Relaxed structures: R-3m KBiS2(10-14) on F-43m InP(100)

2 cells of KBiS2(10-14) on 4 of InP(100), with [1-210] along [01-1]; the film is strained by +1.3% and −4.9% in the plane and +0.9% along its normal. The learned potential PET-MAD placed the film on the substrate, for up to three pairs of terminations. DFT then relaxed up to 6 Å on each side of the interface, with the rest of the substrate held and the rest of the film rigid, and the same atoms of each slab alone.

The interface (14 Bi, 32 In, 14 K, 32 P and 28 S atoms), relaxed in r2SCAN+rVV10:
120
Lattice="0 8.3241 0 -8.3241 0 0 0 0 56" pbc="T T F"
In -0.001 0.005 6.951
In -4.163 4.167 6.951
P -4.161 1.784 7.156
P 0.001 2.387 7.158
P -8.323 5.946 7.156
P -4.161 6.549 7.158
In -6.242 2.08 8.711
In -2.084 2.08 8.712
In -6.246 6.242 8.712
In -2.08 6.242 8.711
P -6.236 4.16 10.2
P -2.088 4.161 10.199
P -6.25 8.323 10.199
P -2.074 8.322 10.2
In -4.162 0 11.663
In 0 0 11.663
In -4.162 4.162 11.663
In 0 4.162 11.663
P -4.162 2.081 13.134
P 0 2.081 13.134
P -4.162 6.243 13.134
P 0 6.243 13.134
In -6.243 2.081 14.606
In -2.081 2.081 14.606
In -6.243 6.243 14.606
In -2.081 6.243 14.606
P -6.243 0 16.077
P -2.081 0 16.077
P -6.243 4.162 16.077
P -2.081 4.162 16.077
In -4.162 0 17.549
In 0 0 17.549
In -4.162 4.162 17.549
In 0 4.162 17.549
P -4.162 2.081 19.02
P 0 2.081 19.02
P -4.162 6.243 19.02
P 0 6.243 19.02
In -6.243 2.081 20.492
In -2.081 2.081 20.492
In -6.243 6.243 20.492
In -2.081 6.243 20.492
P -6.243 0 21.963
P -2.081 0 21.963
P -6.243 4.162 21.963
P -2.081 4.162 21.963
In -4.162 0 23.435
In 0 0 23.435
In -4.162 4.162 23.435
In 0 4.162 23.435
P -8.314 2.087 24.911
P -4.172 2.064 24.9
P -8.311 6.236 24.911
P -4.17 6.259 24.899
In -6.236 2.092 26.401
In -2.088 2.075 26.379
In -6.232 6.226 26.401
In -2.085 6.247 26.377
P -2.501 4.162 27.816
P -1.672 -0.001 27.865
P -6.074 4.158 27.905
P -6.378 8.32 27.917
In -0.169 4.162 28.546
In -3.991 8.314 28.611
S -8.169 2.398 30.602
S -8.168 5.917 30.61
Bi -6.52 8.302 30.715
S -4.391 1.748 30.82
Bi -6.115 4.142 30.759
S -4.39 6.567 30.803
K -2.454 4.159 30.976
K -1.777 8.323 31.076
S -6.229 4.141 33.694
S -6.351 8.299 33.741
K -0.223 2.138 33.811
K -0.226 6.14 33.812
Bi -4.44 2 33.854
Bi -4.442 6.284 33.861
S -2.533 4.137 34.037
S -2.453 8.302 34.063
S -4.491 2.059 36.658
S -4.491 6.221 36.658
K -6.745 4.14 36.825
Bi -2.584 4.14 36.825
K -6.745 8.302 36.825
Bi -2.584 8.302 36.825
S -0.676 2.059 36.992
S -0.676 6.221 36.992
S -2.657 4.14 39.673
S -2.657 8.302 39.673
K -4.911 2.059 39.84
Bi -0.75 2.059 39.841
K -4.911 6.221 39.84
Bi -0.75 6.221 39.841
S -7.166 4.14 40.007
S -7.166 8.302 40.007
S -0.823 2.059 42.689
S -0.823 6.221 42.689
Bi -7.24 4.14 42.856
K -3.077 4.14 42.856
Bi -7.24 8.302 42.856
K -3.077 8.302 42.856
S -5.332 2.059 43.023
S -5.332 6.221 43.023
S -7.363 4.139 45.739
S -7.363 8.301 45.739
K -1.27 2.055 45.868
K -1.27 6.217 45.868
Bi -5.528 2.059 45.983
Bi -5.528 6.221 45.983
S -3.523 4.138 46.153
S -3.523 8.3 46.153
S -5.554 2.058 48.66
S -5.554 6.22 48.66
Bi -3.497 4.146 48.761
Bi -3.497 8.307 48.761
S -1.734 2.06 48.952
S -1.734 6.222 48.952
K -7.777 4.138 49.077
K -7.777 8.3 49.077

The strained slab of R-3m KBiS2(10-14) alone (14 Bi, 14 K and 28 S atoms), relaxed in r2SCAN+rVV10:
56
Lattice="0 8.3241 0 -8.3241 0 0 0 0 32" pbc="T T F"
K -2.023 4.127 6.778
K -2.023 8.289 6.778
S -8.062 2.046 6.909
S -8.062 6.208 6.909
Bi -6.29 4.128 7.108
Bi -6.29 8.29 7.108
S -4.251 2.046 7.201
S -4.251 6.208 7.201
S -6.27 4.128 9.718
S -6.27 8.29 9.718
Bi -4.269 2.047 9.887
Bi -4.269 6.209 9.887
K -0.198 2.046 9.988
K -0.198 6.209 9.988
S -2.435 4.128 10.109
S -2.435 8.29 10.109
S -4.472 2.048 12.828
S -4.472 6.21 12.828
K -6.726 4.129 12.995
Bi -2.565 4.129 12.995
K -6.726 8.291 12.995
Bi -2.565 8.291 12.995
S -0.657 2.048 13.162
S -0.657 6.21 13.162
S -2.638 4.129 15.844
S -2.638 8.291 15.844
K -4.892 2.048 16.01
Bi -0.731 2.048 16.011
K -4.892 6.21 16.01
Bi -0.731 6.21 16.011
S -7.147 4.129 16.177
S -7.147 8.291 16.177
S -0.804 2.048 18.859
S -0.804 6.21 18.859
Bi -7.221 4.129 19.026
K -3.058 4.129 19.026
Bi -7.221 8.291 19.026
K -3.058 8.291 19.026
S -5.313 2.048 19.193
S -5.313 6.21 19.193
S -7.344 4.128 21.909
S -7.344 8.29 21.909
K -1.251 2.044 22.038
K -1.251 6.206 22.038
Bi -5.509 2.047 22.153
Bi -5.509 6.209 22.153
S -3.504 4.127 22.323
S -3.504 8.289 22.323
S -5.535 2.047 24.83
S -5.535 6.209 24.83
Bi -3.478 4.134 24.931
Bi -3.478 8.296 24.931
S -1.715 2.049 25.122
S -1.715 6.211 25.122
K -7.758 4.126 25.247
K -7.758 8.288 25.247

The interface (14 Bi, 32 In, 14 K, 32 P and 28 S atoms), relaxed in r2SCAN+rVV10:
120
Lattice="0 8.3241 0 -8.3241 0 0 0 0 57.6" pbc="T T F"
P -4.158 2.026 6.742
P -8.32 6.188 6.742
In -5.768 2.087 8.565
In -2.56 2.091 8.575
In -1.606 6.25 8.565
In -6.722 6.253 8.575
P -6.248 0.008 9.976
P -2.081 0.005 9.973
P -6.243 4.167 9.973
P -2.086 4.17 9.976
In -0.003 0.025 11.472
In -0.002 4.137 11.467
In -4.165 4.187 11.472
In -4.164 8.3 11.467
P -4.162 2.081 12.936
P 0 2.081 12.936
P -4.162 6.243 12.936
P 0 6.243 12.936
In -6.243 2.081 14.408
In -2.081 2.081 14.408
In -6.243 6.243 14.408
In -2.081 6.243 14.408
P -6.243 0 15.879
P -2.081 0 15.879
P -6.243 4.162 15.879
P -2.081 4.162 15.879
In -4.162 0 17.351
In 0 0 17.351
In -4.162 4.162 17.351
In 0 4.162 17.351
P -4.162 2.081 18.822
P 0 2.081 18.822
P -4.162 6.243 18.822
P 0 6.243 18.822
In -6.243 2.081 20.294
In -2.081 2.081 20.294
In -6.243 6.243 20.294
In -2.081 6.243 20.294
P -6.243 0 21.765
P -2.081 0 21.765
P -6.243 4.162 21.765
P -2.081 4.162 21.765
In -4.162 0 23.237
In 0 0 23.237
In -4.162 4.162 23.237
In 0 4.162 23.237
P -4.162 2.081 24.708
P 0 2.081 24.708
P -4.162 6.243 24.708
P 0 6.243 24.708
In -6.244 2.063 26.182
In -2.082 2.085 26.175
In -2.105 6.247 26.208
In -6.223 6.25 26.184
P -6.159 4.163 27.645
P -2.151 0.022 27.658
P -2.138 4.152 27.691
P -6.106 8.314 27.684
In -8.286 0.132 28.913
In -8.279 4.101 28.994
In -4.119 0.629 29.301
In -4.17 3.748 29.27
S -0.189 6.299 30.345
P -0.362 2.084 30.516
P -4.329 6.366 30.505
Bi -6.428 6.755 31.957
S -7.382 1.92 32.208
Bi -5.347 3.716 32.282
S -3.548 6.036 32.467
K -1.459 8.202 32.505
K -1.268 4.078 32.68
S -3.519 1.905 32.829
S -5.707 3.892 35.016
Bi -3.813 1.868 35.433
S -5.692 8.041 35.442
K -7.938 1.799 35.495
K -7.919 5.969 35.637
Bi -3.871 6.164 35.648
S -1.874 8.031 35.685
S -1.862 3.911 35.765
S -3.883 1.858 38.379
S -3.883 6.02 38.379
K -6.136 3.939 38.546
Bi -1.975 3.939 38.546
K -6.136 8.101 38.546
Bi -1.975 8.101 38.546
S -0.067 1.858 38.713
S -0.067 6.02 38.713
S -2.049 3.939 41.394
S -2.049 8.101 41.394
K -4.303 1.858 41.561
Bi -0.141 1.858 41.561
K -4.303 6.02 41.561
Bi -0.141 6.02 41.561
S -6.557 3.939 41.728
S -6.557 8.101 41.728
S -0.215 1.858 44.41
S -0.215 6.02 44.41
Bi -6.631 3.939 44.577
K -2.469 3.939 44.577
Bi -6.631 8.101 44.577
K -2.469 8.101 44.577
S -4.723 1.858 44.744
S -4.723 6.02 44.744
S -6.755 3.938 47.459
S -6.755 8.1 47.459
K -0.661 1.854 47.589
K -0.661 6.016 47.589
Bi -4.92 1.857 47.704
Bi -4.92 6.019 47.704
S -2.914 3.937 47.874
S -2.914 8.099 47.874
S -4.945 1.857 50.381
S -4.945 6.019 50.381
Bi -2.888 3.944 50.481
Bi -2.888 8.106 50.481
S -1.125 1.859 50.673
S -1.125 6.021 50.673
K -7.168 3.936 50.798
K -7.168 8.098 50.798
